Relaxed crystal structures

YAgSb2 (P4/nmm), relaxed in r2SCAN:
{"group": "P4/nmm", "origin": 2, "cell": {"a": 4.289, "c": 10.706}, "sites": [["Y", "2c", 0.25, 0.25, 0.2676], ["Ag", "2a", 0.75, 0.25, 0], ["Sb", "2b", 0.75, 0.25, 0.5], ["Sb", "2c", 0.25, 0.25, 0.8197]]}

La3Sb (Cmcm), relaxed in r2SCAN:
{"group": "Cmcm", "cell": {"a": 4.339, "b": 12.416, "c": 10.467}, "sites": [["La", "8f", 0, 0.1399, 0.0407], ["La", "4c", 0, 0.4391, 0.25], ["Sb", "4c", 0, 0.7358, 0.25]]}

Tl3Sb (Pm-3m), relaxed in r2SCAN:
{"group": "Pm-3m", "cell": {"a": 4.952}, "sites": [["Sb", "1a", 0, 0, 0], ["Tl", "3c", 0, 0.5, 0.5]]}

Tl3Sb (R-3c), relaxed in r2SCAN:
{"group": "R-3c", "cell": {"a": 7.209, "c": 16.51}, "sites": [["Sb", "6a", 0, 0, 0.25], ["Tl", "18e", 0.5563, 0, 0.25]]}

CaLa3Sb2 (I4mm), relaxed in r2SCAN:
{"group": "I4mm", "cell": {"a": 4.663, "c": 18.016}, "sites": [["La", "4b", 0, 0.5, 0], ["La", "2a", 0, 0, 0.3197], ["Ca", "2a", 0, 0, 0.6747], ["Sb", "2a", 0, 0, 0.1396], ["Sb", "2a", 0, 0, 0.859]]}

CaLa3Sb2 (I4mm), relaxed in PBEsol:
{"group": "I4mm", "cell": {"a": 4.574, "c": 17.782}, "sites": [["La", "4b", 0, 0.5, 0], ["La", "2a", 0, 0, 0.3194], ["Ca", "2a", 0, 0, 0.6762], ["Sb", "2a", 0, 0, 0.1386], ["Sb", "2a", 0, 0, 0.8603]]}

La3Sb (P63/mmc), relaxed in r2SCAN:
{"group": "P6_3/mmc", "cell": {"a": 7.178, "c": 5.68}, "sites": [["La", "6h", 0.8222, 0.6444, 0.25], ["Sb", "2c", "1/3", "2/3", 0.25]]}

Sc3Sb (Pm-3m), relaxed in r2SCAN:
{"group": "Pm-3m", "cell": {"a": 4.5}, "sites": [["Sb", "1a", 0, 0, 0], ["Sc", "3c", 0, 0.5, 0.5]]}

Sc3Sb (Pm-3m), relaxed in PBEsol:
{"group": "Pm-3m", "cell": {"a": 4.431}, "sites": [["Sb", "1a", 0, 0, 0], ["Sc", "3c", 0, 0.5, 0.5]]}

La3Sb (Pm-3n), relaxed in r2SCAN:
{"group": "Pm-3n", "cell": {"a": 6.419}, "sites": [["Sb", "2a", 0, 0, 0], ["La", "6c", 0.25, 0, 0.5]]}
